Relaxed structures: Ru3La on amorphous HfO2

The learned potential PET-MAD made the oxide and the electrode by melting and quenching. DFT then relaxed the atoms toward forces of 0.1 eV/Å.

A periodic stack of oxide and electrode (Hf42La16O84Ru47), relaxed in r2SCAN:
189
Lattice="10.5 0 0 0 10.5 0 0 0 26.351" pbc="T T T"
O 8.871 3.062 0.22
Hf 3.991 5.777 0.245
Hf 5.448 0.157 0.326
O 6.984 9.23 0.896
O 1.214 2.283 0.993
Hf 6.956 7.087 1.058
O 0.239 7.815 1.202
O 0.546 4.761 1.509
O 9.012 0.761 1.61
O 3.377 4.36 1.669
O 5.488 5.853 1.658
O 3.096 7.006 1.757
O 4.599 9.561 1.816
O 1.878 10.162 1.769
O 6.006 1.195 2.078
Hf 10.398 9.681 2.068
O 8.652 6.592 2.273
Hf 1.847 3.444 2.583
Hf 0.199 6.332 2.657
Hf 3.148 8.797 2.913
O 6.546 7.74 2.976
Hf 6.723 9.749 2.959
Hf 9.005 2.005 3.224
O 8.808 9.065 3.246
Hf 4.081 5.635 3.258
O 2.886 1.946 3.53
O 1.099 8.031 3.536
Hf 4.874 1.88 3.603
O 5.353 3.833 3.552
O 0.129 3.16 3.7
O 10.405 0.5 3.802
O 2.067 5.2 3.777
O 7.984 3.548 4.146
O 7.727 0.81 4.206
Hf 8.125 7.234 4.248
O 4.129 7.515 4.198
O 5.163 10.431 4.237
O 9.7 5.809 4.37
O 2.397 9.878 4.638
O 7.185 9.003 5.089
Hf 1.444 1.265 5.266
Hf 6.377 4.104 5.337
O 4.346 5.191 5.307
Hf 9.075 10.056 5.29
O 6.705 6.205 5.429
Hf 9.678 4.075 5.471
O 9.665 8.119 5.52
Hf 1.26 8.464 5.547
O 5.568 2.133 5.63
O 10.018 2.069 5.854
O 2.371 2.965 5.944
Hf 6.11 0.014 6.041
Hf 4.844 7.042 6.238
Hf 2.494 4.962 6.334
O 0.407 10.182 6.276
O 2.608 7.212 6.38
O 8.047 3.984 6.697
O 0.458 4.948 6.762
O 7.959 0.099 6.944
O 5.118 9.006 6.873
La 3.841 2.283 7.766
Ru 1.547 0.208 7.989
La 9.258 1.768 8.184
Ru 3.796 5.088 8.58
La 3.263 8.965 8.686
La 7.293 4.987 8.842
La 0.523 5.642 9.135
La 6.963 9.377 9.327
Ru 5.193 6.878 9.683
Ru 6.595 1.52 10.032
Ru 1.52 1.081 10.225
Ru 0.38 9.302 10.163
Ru 5.302 3.928 10.326
Ru 3.993 1.669 10.54
Ru 2.597 3.76 10.57
Ru 9.425 0.711 10.712
Ru 2.888 6.383 10.758
Ru 0.205 3.081 11.125
Ru 8.044 3.31 11.165
Ru 8.832 8.354 11.406
Ru 6.803 6.834 11.503
Ru 0.605 7.237 11.537
Ru 2.46 9.329 11.514
Ru 9.094 5.76 11.567
Ru 4.835 10.374 11.842
Ru 4.539 7.842 12.065
Ru 7.517 0.65 12.311
Ru 5.826 2.505 12.311
Ru 1.31 4.934 12.436
Ru 4.166 5.044 12.518
Ru 6.689 4.782 12.935
Ru 6.742 8.901 12.926
Ru 9.664 1.714 13.033
La 2.573 2.052 13.345
Ru 9.521 4.171 13.349
Ru 2.623 6.95 13.32
La 0.362 9.487 13.478
Ru 3.83 9.395 14.004
Ru 5.536 0.714 14.139
Ru 7.626 2.597 14.279
Ru 5.166 6.834 14.412
La 8.502 7.027 14.499
Ru 5.09 3.249 14.572
Ru 8.089 0.022 14.815
Ru 3.204 4.893 14.941
Ru 0.76 5.128 14.969
Ru 10.21 1.567 15.448
Ru 6.93 4.895 15.478
Ru 6.077 9.062 15.504
Ru 1.938 0.516 15.682
Ru 9.296 3.85 15.856
La 2.649 7.92 16.007
Ru 4.343 0.083 16.374
Ru 0.029 7.038 16.444
Ru 1.325 3.215 16.546
Ru 3.721 2.61 16.73
Ru 4.942 4.917 16.831
La 6.828 1.826 16.955
La 9.468 9.774 17.058
La 8.952 5.405 17.929
La 5.753 7.461 17.916
La 2.112 5.504 17.982
La 2.391 0.409 18.342
Hf 4.534 3.226 19.208
O 6.028 1.856 19.324
O 8.575 0.127 19.468
O 0.302 5.113 19.923
O 6.232 9.023 19.856
O 3.117 4.583 20.132
O 7.947 6.63 20.131
O 5.16 6.739 20.265
Hf 6.766 0.352 20.39
O 3.024 1.962 20.369
Hf 1.409 3.401 20.428
Hf 10.202 0.028 20.589
O 0.013 2.024 20.856
O 1.767 10 20.857
O 5.586 4.115 21.075
Hf 9.5 6.004 21.212
Hf 6.613 7.693 21.33
O 10.099 8.479 21.268
Hf 4.223 5.63 21.6
O 7.567 1.638 21.811
O 8.87 4.174 21.776
O 5.243 0.501 21.895
Hf 3.299 0.541 21.953
O 2.447 6.502 22.061
Hf 1.54 8.28 22.055
O 7.362 9.52 22.216
Hf 7.007 3.5 22.268
O 1.23 3.657 22.39
O 9.926 0.333 22.593
O 8.195 7.056 22.736
O 5.2 7.164 22.838
O 3.253 9.14 22.762
O 0.117 6.349 22.869
Hf 10.042 2.417 22.961
O 3.669 4.505 23.276
Hf 9.144 8.94 23.283
O 2.88 1.528 23.546
Hf 6.721 0.653 23.597
O 5.751 2.552 23.732
Hf 1.685 5.243 23.718
O 0.719 8.801 23.739
O 7.279 4.735 23.843
O 8.279 2.281 24.065
O 10.089 4.152 24.216
Hf 8.955 5.955 24.416
Hf 4.25 8.224 24.384
Hf 3.894 2.948 24.597
O 8.249 10.202 24.574
O 5.382 9.924 24.677
O 0.279 1.765 24.97
O 2.79 6.752 24.951
O 9.298 7.84 25.025
O 2.246 3.97 25.326
Hf 7.086 3.624 25.505
O 0.438 5.936 25.457
Hf 0.876 7.959 25.647
O 2.621 9.262 25.585
O 5.127 4.13 25.834
Hf 9.008 1.04 25.903
O 6.835 1.445 25.859
O 5.287 7.256 25.878
Hf 0.303 3.75 26.13
O 7.822 5.58 26.115
O 3.808 1.379 26.151
Hf 1.908 0.567 26.259
O 0.026 10.041 26.311

A periodic stack of oxide and electrode (Hf42La16O84Ru47), relaxed in r2SCAN:
189
Lattice="10.5 0 0 0 10.5 0 0 0 26.245" pbc="T T T"
O 0.539 1.007 0.197
O 6.49 8.981 0.218
Hf 7.179 0.357 0.267
Hf 5.09 3.293 0.305
O 9.101 8.054 0.269
O 4.324 1.32 0.469
O 6.869 2.284 0.784
Hf 2.314 7.433 0.911
O 0.822 5.812 1.043
O 3.592 9.093 1.097
O 8.822 0.056 1.329
O 3.71 3.336 1.812
O 9.33 3.43 1.773
O 6.748 6.924 1.826
O 5.878 4.363 1.939
O 3.932 6.652 1.931
Hf 5.327 8.446 1.854
Hf 10.277 1.526 1.964
O 2.185 0.721 2.126
O 1.2 8.486 2.163
Hf 9.641 8.635 2.196
O 5.909 10.453 2.199
Hf 4.097 1.415 2.584
Hf 7.359 3.209 2.739
O 9.273 6.609 2.672
Hf 10.348 4.911 2.774
Hf 4.155 4.981 3.02
O 10.409 10.492 3.249
O 8.443 1.565 3.448
O 8.063 8.79 3.4
O 2.058 5.175 3.462
O 0.489 2.716 3.637
O 5.897 2.004 3.699
O 8.129 4.723 3.83
Hf 7.376 6.718 3.841
Hf 1.761 9.753 3.767
O 5.71 8.366 3.891
Hf 7.112 0.029 3.991
O 3.667 0.104 4.148
O 3.442 2.764 4.316
O 0.223 8.092 4.271
O 5.479 5.593 4.377
O 2.89 8.146 4.562
O 0.137 5.089 4.949
Hf 1.564 6.697 5.031
Hf 9.89 1.408 5.072
Hf 1.846 3.588 5.216
Hf 4.542 8.887 5.523
O 8.646 10.323 5.51
O 5.964 0.021 5.629
O 8.485 7.079 5.564
O 0.818 10.244 5.568
Hf 4.451 1.538 5.746
O 8.663 2.798 5.921
O 2.804 5.339 6.031
Hf 9.762 8.636 5.958
O 0.784 2.285 6.209
Hf 8.955 4.778 6.219
O 5.248 3.173 6.514
O 5.01 7.33 6.59
Hf 5.046 5.246 6.704
O 0.818 7.419 6.707
O 3.728 10.285 6.742
O 7.069 5.128 6.758
La 1.793 0.658 7.738
La 7.216 2.658 7.966
Ru 3.807 2.904 8.202
La 1.894 5.935 8.419
Ru 4.877 7.414 8.741
Ru 9.547 4.33 8.814
La 7.652 6.584 8.867
La 5.447 10.051 8.901
Ru 1.059 2.99 9.497
Ru 5.062 4.827 9.473
Ru 3.18 8.901 10.295
Ru 2.909 1.19 10.421
Ru 7.474 3.971 10.425
La 10.247 9.684 10.421
Ru 5.147 2.387 10.503
Ru 9.356 2.118 10.585
Ru 3.027 3.795 10.683
Ru 3.577 6.454 10.718
Ru 6.112 6.809 11.317
La 0.119 5.096 11.379
Ru 4.925 0.016 11.63
Ru 7.182 1.63 11.609
Ru 0.985 1.793 11.855
Ru 6.95 9.076 11.868
Ru 5.258 4.416 12.081
Ru 1.659 7.643 12.175
Ru 2.324 10.162 12.362
Ru 7.779 5.096 12.537
Ru 4.064 8.173 12.593
Ru 9.476 0.288 12.767
Ru 3.038 5.44 12.965
La 8.613 7.713 13.243
Ru 9.554 2.855 13.286
Ru 1.562 3.61 13.539
La 4.013 2.114 13.683
Ru 6.91 3.075 13.75
Ru 7.151 0.548 13.814
Ru 0.678 9.066 14.047
Ru 0.291 5.934 14.141
Ru 5.576 9.394 14.219
Ru 0.698 1.188 14.441
La 5.525 6 14.54
Ru 2.546 7.385 14.663
Ru 3.088 9.855 14.85
Ru 8.511 4.624 15.095
Ru 9.065 9.947 15.265
Ru 8.474 2.062 15.535
Ru 0.191 3.593 15.641
Ru 2.457 5.022 15.594
Ru 7.26 8.522 15.892
Ru 6.296 3.589 16.251
Ru 4.642 8.195 16.283
Ru 2.746 1.457 16.515
Ru 1.005 9.824 16.453
Ru 3.929 3.524 16.649
La 10.136 7.036 16.612
La 5.903 0.64 16.808
Ru 7.515 6.23 16.777
Ru 8.506 3.797 17.594
La 10.334 0.98 17.773
La 2.96 8.834 17.994
La 5.388 6.029 18.36
La 1.273 4.519 18.462
Hf 3.349 1.854 19.097
O 6.672 0.063 19.207
O 9.077 2.458 19.308
O 1.512 2.487 19.652
O 5.152 2.538 19.742
O 3.758 0.029 19.811
Hf 8.332 5.005 19.879
Hf 7.216 1.91 19.965
O 4.393 7.953 20.149
O 7.208 6.626 20.345
O 0.209 0.22 20.43
O 4.596 5.198 20.401
O 1.866 5.883 20.487
Hf 5.426 9.786 20.548
O 10.175 4.402 20.711
Hf 10.399 2.208 20.92
O 7.122 3.765 20.921
O 9.71 7.435 21.002
Hf 3.53 6.612 21.343
Hf 5.077 3.608 21.541
O 6.083 0.956 21.627
O 8.578 1.473 21.605
Hf 0.064 9.2 21.634
Hf 0.338 5.968 21.884
O 3.477 2.485 21.995
O 1.704 7.917 21.999
Hf 7.683 7.33 22.143
O 6.082 8.766 22.289
O 8.813 5.625 22.644
O 8.801 9.125 22.611
O 3.766 4.896 22.714
O 0.688 2.369 22.758
O 6.275 5.892 23.094
Hf 7.328 1.364 23.222
O 6.213 3.076 23.342
O 3.966 7.463 23.264
O 1.246 4.981 23.39
Hf 2.49 3.236 23.507
O 0.595 9.844 23.533
Hf 7.666 4.517 23.92
O 8.68 2.766 24.031
O 0.125 7.245 24.044
Hf 2.14 8.278 24.022
Hf 5.474 8.873 24.282
Hf 4.596 5.706 24.387
O 7.604 7.917 24.369
O 6.251 0.26 24.57
Hf 10.491 1.762 24.604
Hf 9.475 8.891 24.616
O 3.603 9.629 24.624
O 2.208 1.565 24.674
O 8.779 0.368 24.881
O 3.785 3.934 25.116
O 0.466 3.532 25.35
Hf 0.377 5.479 25.293
O 2.481 6.575 25.271
O 8.794 5.491 25.423
O 6.265 4.873 25.515
O 5.285 7.225 25.54
O 1.41 8.932 25.855
Hf 7.341 6.848 26.141
Hf 2.55 0.251 26.195

A periodic stack of oxide and electrode (Hf42La16O84Ru47), relaxed in r2SCAN:
189
Lattice="10.5 0 0 0 10.5 0 0 0 26.3034" pbc="T T T"
O 5.755 0.862 0.099
Hf 7.79 6.322 0.089
Hf 0.528 4.356 0.234
Hf 6.038 9.387 0.45
O 1.839 8.557 0.974
Hf 9.523 1.04 1.11
O 1.33 6.099 1.078
O 7.633 2.287 1.219
O 9.392 5.569 1.235
O 9.909 3.11 1.321
O 7.048 7.81 1.265
O 4.335 2.758 1.372
O 3.001 0.248 1.5
O 6.834 5.301 1.603
Hf 10.377 7.651 1.574
O 3.879 6.412 1.678
O 1.851 3.803 1.763
O 9.67 9.529 1.894
Hf 5.909 1.565 2.064
O 4.836 8.843 2.087
Hf 8.288 3.952 2.266
O 6.867 10.313 2.326
O 0.787 1.208 2.429
Hf 2.663 2.06 2.49
Hf 5.679 6.997 2.626
Hf 2.942 8.991 2.688
Hf 2.415 5.516 2.769
O 1.469 7.521 3.181
O 9.39 7.411 3.313
O 8.969 1.025 3.4
O 4.373 1.294 3.486
O 6.646 2.896 3.492
Hf 8.294 9.374 3.545
O 3.564 4.064 3.788
O 5.993 5.65 4.129
O 3.971 7.582 4.093
O 6.929 7.922 4.119
O 8.904 3.864 4.154
Hf 0.309 0.756 4.325
O 2.325 10.146 4.27
O 1.948 2.162 4.521
O 1.292 5.356 4.528
O 10.173 9.365 4.81
Hf 5.353 3.913 4.878
Hf 0.319 7.361 4.902
Hf 7.736 1.762 5.031
O 7.587 10.377 5.245
Hf 3.675 0.888 5.321
Hf 2.277 3.906 5.637
Hf 7.145 6.536 5.608
O 5.596 1.976 5.677
O 9.796 1.876 5.769
O 9.269 6.332 5.953
Hf 3.819 7.925 6.004
Hf 9.433 4.062 6.111
O 6.979 4.539 6.067
O 1.855 7.65 6.223
O 4.014 4.662 6.281
O 4.171 9.809 6.412
O 5.594 7.151 6.716
O 3.066 2.129 6.776
O 0.78 4.078 6.944
Ru 7.679 3.736 7.974
La 5.454 1.563 8.093
La 9.013 1.039 8.369
La 5.04 5.3 8.453
La 1.89 2.563 8.844
La 9.894 6.087 8.773
La 2.411 9.161 9.677
La 6.2 8.175 9.97
Ru 7.979 5.75 10.125
Ru 2.766 5.044 10.177
Ru 6.958 3.119 10.306
Ru 7.119 0.416 10.394
Ru 4.73 0.37 10.578
Ru 4.049 2.905 10.577
Ru 0.436 0.847 10.672
La 10.356 3.724 11.239
Ru 0.946 6.686 11.236
Ru 3.508 7.142 11.158
Ru 5.68 5.155 11.351
La 9.567 9.079 11.432
Ru 2.538 1.264 11.807
Ru 8.606 1.733 11.796
Ru 7.92 4.401 12.471
Ru 3.912 9.694 12.577
Ru 7.291 6.882 12.705
La 5.59 2.357 12.936
Ru 9.796 6.356 12.947
La 2.79 4.572 13.034
Ru 4.715 7.371 13.198
La 6.774 9.964 13.343
Ru 0.807 1.618 13.563
La 1.656 8.27 13.838
Ru 5.709 5.04 13.913
Ru 8.731 2.407 14.189
Ru 3.325 0.908 14.347
Ru 10.438 4.114 14.271
Ru 8.893 8.319 14.686
Ru 9.848 0.02 14.79
Ru 8.143 5.204 14.908
Ru 6.483 7.287 15.108
Ru 4.466 9.061 15.237
Ru 4.133 3.485 15.53
Ru 10.312 6.413 15.54
Ru 4.02 6.447 15.626
Ru 1.509 2.637 15.67
Ru 6.682 3.057 15.702
Ru 2.014 5.062 15.977
Ru 1.796 10.444 15.952
Ru 5.135 1.045 16.104
Ru 6.935 9.524 16.215
Ru 8.046 1.13 16.256
Ru 6.121 5.294 16.542
Ru 8.235 7.182 16.867
Ru 2.525 8.158 16.877
Ru 10.428 8.748 16.929
Ru 10.425 1.197 17.05
La 9.338 4.003 17.412
Ru 5.269 7.909 17.4
Ru 1.02 6.447 17.676
Ru 3.95 10.123 17.67
La 3.254 2.572 18.186
Ru 1.516 10.184 18.431
La 8.123 9.903 18.936
Hf 5.575 5.62 18.997
O 5.077 7.489 19.535
O 4.339 4.201 19.611
O 0.936 6.169 19.702
O 1.691 2.904 19.91
O 9.717 3.756 20.042
Hf 0.05 1.652 20.149
O 7.269 5.399 20.083
Hf 0.515 8.16 20.058
Hf 4.321 9.211 20.155
O 0.149 10.163 20.167
O 8.892 8.043 20.334
O 8.488 1.45 20.6
O 6.152 10.056 20.686
O 6.26 2.645 20.816
Hf 1.07 4.556 20.78
O 2.428 8.823 20.955
Hf 7.981 3.683 21.079
O 3.901 1.549 21.419
Hf 7.628 7.006 21.433
Hf 4.476 3.519 21.51
Hf 6.921 0.976 21.843
O 2.84 4.764 21.77
O 0.254 2.049 22.131
O 5.938 7.646 22.152
O 8.48 5.338 22.319
O 0.547 7.468 22.259
O 5.832 4.734 22.373
O 0.505 4.757 22.701
O 7.817 2.869 22.974
Hf 1.683 9.004 22.952
O 3.921 9.388 23.136
O 8.51 7.632 23.227
Hf 3.823 0.949 23.28
O 8.052 0.306 23.448
O 5.765 1.216 23.561
O 3.738 3.162 23.6
Hf 9.996 6.228 23.599
O 10.353 9.813 23.603
O 1.915 0.447 23.73
Hf 2.339 4.708 23.774
Hf 7.069 4.581 23.89
Hf 5.092 7.796 23.92
Hf 0.132 1.52 24.012
O 3.485 6.503 24.026
Hf 8.696 9.181 24.516
O 1.896 8.445 24.841
O 6.606 8.848 24.841
O 1.112 3.213 24.885
O 6.31 6.194 24.938
Hf 7.279 1.486 25.039
O 8.797 5.133 24.956
O 1.013 5.912 24.955
O 9.158 2.066 25.303
O 6.24 3.337 25.254
O 3.488 1.274 25.382
Hf 4.297 3.06 25.717
O 3.179 4.719 25.782
O 9.347 7.722 25.945
O 4.292 8.429 25.871
Hf 2.786 6.91 26.008
Hf 2.285 10.193 25.952
O 0.541 0.547 26.082
O 8.135 10.378 26.159

A periodic stack of oxide and electrode (Hf42La16O84Ru47), relaxed in r2SCAN:
189
Lattice="10.5 0 0 0 10.5 0 0 0 26.3954" pbc="T T T"
O 9.29 0.519 0.062
O 8.833 8.577 0.069
O 4.505 0.509 0.389
O 0.985 1.726 0.581
Hf 3.245 7.282 0.561
Hf 7.182 7.354 0.598
Hf 2.957 1.846 0.776
O 9.046 6.121 0.86
O 8.684 3.105 1.059
O 5.27 8.067 1.117
O 6.958 0.044 1.174
O 4.215 5.584 1.16
O 1.45 6.245 1.411
O 5.533 3.271 1.647
O 0.476 9.715 1.606
O 2.968 8.794 1.835
Hf 7.165 1.973 1.933
Hf 8.93 9.744 1.894
O 6.885 5.717 2.004
Hf 5.01 9.855 1.991
O 2.874 3.253 2.433
Hf 8.763 4.834 2.372
O 7.627 8.29 2.496
O 3.13 0.678 2.657
Hf 5.291 4.941 2.936
Hf 1.879 4.993 2.9
O 8.605 0.829 3.058
O 0.047 3.9 3.101
Hf 1.678 9.747 3.183
O 7.524 3.518 3.4
O 5.708 1.078 3.491
O 3.58 5.891 3.563
O 9.105 6.255 3.843
O 9.989 8.911 3.771
O 4.879 9.032 3.844
Hf 3.71 2.12 4.107
O 0.72 0.817 4.291
Hf 7.58 7.5 4.376
O 5.092 3.551 4.512
O 5.903 6.452 4.453
O 1.22 5.768 4.617
O 2.081 8.346 4.606
Hf 0.234 2.754 4.759
Hf 4.003 7.418 4.888
O 2.224 3.265 5.071
O 7.526 9.485 5.13
Hf 9.361 10.445 5.075
Hf 0.183 7.393 5.198
Hf 6.957 2.875 5.268
O 8.882 1.976 5.407
Hf 5.534 10.269 5.391
O 3.697 0.706 5.483
O 8.669 7.155 6.16
O 4.927 8.617 6.344
O 10.424 9.202 6.337
O 6.231 1.419 6.397
O 0.011 3.844 6.443
O 7.48 4.309 6.438
O 3.37 6.343 6.427
Hf 2.073 4.816 6.625
O 0.59 6.342 7.031
Hf 9.176 5.334 7.054
La 1.684 10.455 7.659
La 9.264 2.113 8.14
La 4.154 7.773 8.486
La 9.005 8.6 8.53
La 6.229 4.867 8.682
La 5.015 1.658 8.826
Ru 3.333 4.34 9.037
Ru 8.666 5.018 9.544
La 1.032 5.952 9.621
Ru 1.635 2.773 9.763
Ru 1.271 9.474 9.887
Ru 6.639 0.173 9.997
Ru 7.86 2.459 10.214
Ru 3.877 9.692 10.247
Ru 10.165 3.267 11.027
Ru 4.55 6.316 10.969
Ru 10.015 0.715 11.082
Ru 2.439 1.038 11.071
Ru 7.823 6.837 11.053
Ru 2.527 7.564 11.318
Ru 10.319 7.761 11.272
Ru 5.871 8.552 11.332
Ru 8.27 9.312 11.33
Ru 4.947 0.583 12.116
La 6.391 3.752 12.193
Ru 9.696 5.299 12.207
Ru 7.534 1.045 12.518
Ru 1.256 9.768 12.48
La 2.683 4.119 12.556
Ru 0.605 1.884 13.055
Ru 6.238 6.729 13.06
Ru 1.038 6.707 13.276
Ru 8.779 7.583 13.391
Ru 9.514 10.127 13.43
Ru 3.005 1.145 13.63
Ru 6.862 9.357 13.634
La 3.783 8.557 13.744
Ru 8.958 2.749 13.894
Ru 8.155 5.168 14.243
Ru 5.498 1.177 14.468
Ru 0.229 4.644 14.525
Ru 5.182 5.327 14.911
Ru 0.499 8.355 14.914
Ru 2.769 6.077 15.153
Ru 7.855 0.832 15.295
Ru 6.498 3.354 15.251
Ru 6.795 7.278 15.485
Ru 8.69 9.004 15.611
La 0.504 1.007 15.84
Ru 3.575 0.339 15.93
Ru 9.317 6.537 16.005
Ru 5.846 9.509 16.057
La 3.627 3.235 16.301
Ru 9.02 3.873 16.259
Ru 2.496 8.774 16.49
Ru 4.526 7.213 16.57
Ru 6.2 1.395 17.157
Ru 8.765 1.878 17.449
La 1.071 5.769 17.43
Ru 0.288 8.613 17.481
La 6.879 5.066 17.771
La 7.947 9.262 18.32
La 4.265 10.216 18.668
Hf 0.145 0.742 19.483
O 0.185 9.188 19.525
O 5.352 1.958 19.624
O 1.17 2.503 19.586
Hf 7.415 1.984 19.785
O 7.545 3.966 19.953
O 1.206 5.771 20.026
O 3.434 8.198 20.059
O 3.348 4.178 20.429
O 5.596 5.955 20.353
Hf 3.69 6.242 20.418
Hf 10.326 7.384 20.431
O 8.906 0.586 20.482
O 8.367 8.103 20.482
O 5.823 9.497 20.651
Hf 1.268 3.886 20.948
O 3.414 0.563 21.037
Hf 4.244 2.49 21.227
Hf 7.072 5.095 21.522
O 9.13 5.829 21.519
O 0.704 0.78 21.685
Hf 3.921 9.229 21.678
Hf 7.159 8.752 21.893
O 7.445 1.726 21.983
O 0.859 7.937 21.963
O 10.147 3.237 22.113
O 5.622 3.58 22.201
O 2.524 2.918 22.392
O 3.61 7.02 22.441
Hf 9.385 1.124 22.493
O 6.723 6.903 22.624
O 1.378 5.239 22.84
Hf 9.749 4.97 23.239
O 5.327 9.028 23.168
O 8.344 9.812 23.159
Hf 1.974 1.03 23.265
O 7.81 4.345 23.316
O 2.659 9.484 23.305
O 4.149 1.276 23.471
Hf 1.785 7.46 23.605
Hf 6.722 2.557 23.702
O 10.236 6.821 24.142
Hf 5.349 7.03 24.127
O 0.157 0.232 24.169
Hf 2.523 4.19 24.218
O 8.687 1.94 24.322
O 4.445 5.08 24.305
O 1.2 2.639 24.493
O 6.34 0.655 24.663
Hf 4.502 10.252 24.757
Hf 7.919 10.064 25.142
O 3.872 8.031 25.165
O 2.086 5.911 25.268
O 6.607 8.515 25.257
O 2.54 0.417 25.442
O 10.109 4.519 25.354
O 6.528 3.105 25.592
O 6.332 6.051 25.668
O 1.28 8.228 25.714
Hf 9.941 2.533 25.853
O 3.446 3.305 25.926
Hf 0.759 10.165 25.993
Hf 0.132 6.427 26.066
Hf 5.219 4.38 26.159

A periodic stack of oxide and electrode (Hf42La16O84Ru47), relaxed in r2SCAN:
189
Lattice="10.5 0 0 0 10.5 0 0 0 26.185" pbc="T T T"
Hf 2.393 4.76 0.084
Hf 1.022 1.406 0.183
Hf 0.298 8.806 0.478
O 9.936 0.071 0.736
O 9.752 2.514 0.735
Hf 8.012 1.234 0.844
O 8.094 5.123 0.781
O 2.008 10.099 0.878
O 0.458 5.012 1.087
O 5.921 1.399 1.217
O 9.209 7.891 1.238
O 3.081 5.515 1.718
O 4.403 9.346 1.65
O 5.707 4.47 1.787
O 6.868 7.097 1.845
O 1.641 2.417 1.875
O 1.402 7.859 1.961
O 7.537 10.109 2.009
O 7.794 2.765 2.402
Hf 10.39 3.504 2.451
Hf 7.441 5.304 2.738
O 3.999 1.333 2.809
Hf 5.535 2.749 2.833
Hf 2.712 9.272 2.791
Hf 5.66 10.369 2.959
Hf 1.778 6.141 3.056
Hf 8.175 8.404 3.052
O 1.569 0.177 3.63
O 9.21 4.605 3.583
O 9.954 1.945 3.718
O 1.43 4.167 3.708
Hf 2.446 2.242 3.753
O 6.402 8.776 3.957
O 6.432 1.411 4.147
O 8.091 6.685 4.11
O 2.964 7.409 4.109
O 4.065 3.408 4.221
O 6.596 4.085 4.236
O 4.095 9.719 4.253
O 9.257 9.44 4.404
Hf 8.191 2.608 4.546
O 0.395 6.861 4.46
Hf 0.06 0.396 4.971
Hf 4.897 8.218 5.371
O 1.496 1.94 5.634
Hf 9.484 5.883 5.59
Hf 5.14 4.39 5.708
O 8.752 1.057 5.927
O 5.417 6.312 5.866
Hf 1.55 7.799 5.949
O 8.862 3.916 5.965
O 0.621 9.525 6.399
O 8.607 7.498 6.635
O 6.23 9.135 6.577
Hf 8.21 9.491 6.59
O 3.408 8.228 6.737
Hf 1.579 3.712 6.85
O 3.519 4.162 6.868
O 6.263 3.696 7.14
Ru 0.68 5.93 7.71
La 8.53 2.661 8.106
La 7 6.22 8.109
La 1.288 0.527 8.497
La 3.172 6.343 8.637
La 4.555 2.804 8.726
La 5.283 9.69 8.71
La 10.031 8.002 9.072
Ru 8.622 9.957 9.225
Ru 1.048 3.56 9.357
Ru 9.49 5.114 9.607
Ru 5.354 7.22 10.142
Ru 3.216 0.216 10.396
Ru 9.94 1.431 10.498
Ru 5.523 4.653 10.632
Ru 7.64 3.294 10.94
Ru 3.087 8.331 10.878
Ru 7.273 0.783 10.994
Ru 3.207 4.108 11.017
Ru 7.431 8.525 11.058
Ru 7.83 5.961 11.184
Ru 4.923 1.836 11.303
Ru 1.796 2.099 11.407
Ru 5.266 9.689 11.514
Ru 10.061 3.69 11.557
Ru 1.113 10.081 11.714
La 0.944 6.296 11.985
Ru 9.286 9.953 12.253
Ru 8.783 1.895 12.874
La 5.066 6.504 13.018
Ru 8.634 7.543 12.963
Ru 3.316 0.551 13.062
Ru 2.779 8.602 13.204
Ru 2.468 4.088 13.314
La 5.699 2.937 13.424
Ru 8.376 5.034 13.531
Ru 0.848 1.436 13.573
Ru 10.393 3.807 14.044
Ru 0.471 8.579 14.038
La 6.68 9.804 14.108
Ru 9.617 0.1 14.722
Ru 10.376 6.305 14.802
Ru 2.752 2.284 14.98
Ru 2.796 6.621 14.958
Ru 8.407 2.597 15.252
Ru 6.63 4.727 15.303
Ru 7.783 7.001 15.311
Ru 3.901 9.035 15.383
Ru 1.796 10.392 15.434
Ru 4.083 4.47 15.457
Ru 4.788 0.887 15.668
Ru 1.506 4.515 15.754
Ru 5.328 7.064 15.911
Ru 0.344 2.09 16.026
Ru 9.411 8.521 16.132
Ru 6.317 2.468 16.561
Ru 8.227 0.582 16.748
La 9.177 4.818 17.18
La 1.687 7.646 17.305
Ru 0.342 10.256 17.352
La 3.4 2.087 17.652
La 6.741 9.31 17.689
O 6.809 4.18 18.122
La 4.99 5.615 18.193
O 0.386 6.378 19.273
Hf 1.495 0.132 19.734
O 2.084 2.064 19.66
O 9.17 4.115 19.666
O 8.206 8.532 19.708
Hf 7.297 3.616 19.931
O 4.977 7.462 19.948
O 7.201 1.6 20.038
O 4.748 3.005 20.128
Hf 10.198 8.125 20.089
O 1.929 8.583 20.055
O 10.058 10.265 20.208
O 3.714 10.472 20.158
O 6.192 9.721 20.425
O 6.447 5.481 20.618
Hf 0.025 5.085 20.779
Hf 8.182 0.021 20.903
Hf 5.31 1.079 20.851
O 2.313 5.11 20.904
Hf 3.794 8.613 20.94
Hf 6.878 7.669 20.993
Hf 2.863 3.128 21.101
O 9.105 6.651 21.172
O 0.697 3.217 21.522
O 1.497 0.414 22.046
O 7.447 3.525 22.034
O 3.985 1.731 22.249
O 0.08 8.502 22.156
O 7.93 8.994 22.311
O 9.087 1.163 22.378
O 6.614 0.788 22.478
Hf 6.223 5.056 22.585
O 2.72 7.799 22.604
O 5.229 8.582 22.643
O 0.352 5.806 22.773
O 4.447 5.904 22.837
Hf 0.3 1.889 22.937
Hf 2.33 5.682 22.869
O 7.261 6.645 22.857
O 2.755 3.694 23.196
Hf 9.273 7.334 23.27
Hf 1.398 9.363 23.406
Hf 7.66 2.241 23.653
O 9.473 3.153 23.909
O 5.824 3.442 23.961
Hf 6.708 9.722 23.956
Hf 4.053 2.363 24.191
Hf 4.356 7.509 24.22
O 0.687 0.546 24.487
O 5.158 0.675 24.595
O 0.301 8.245 24.741
O 8.102 8.409 24.746
O 3.053 9.072 24.73
O 9.066 6.001 24.864
O 2.752 6.182 24.902
O 7.778 0.627 25.013
O 5.979 6.083 25.232
O 1.083 3.382 25.377
O 5.532 8.726 25.372
O 2.957 1.408 25.571
O 7.652 3.088 25.624
Hf 9.589 4.206 25.644
O 4.092 3.738 25.832
Hf 6.043 4.277 26.025
Hf 4.043 10.234 26.031
Hf 7.687 7.058 26.175
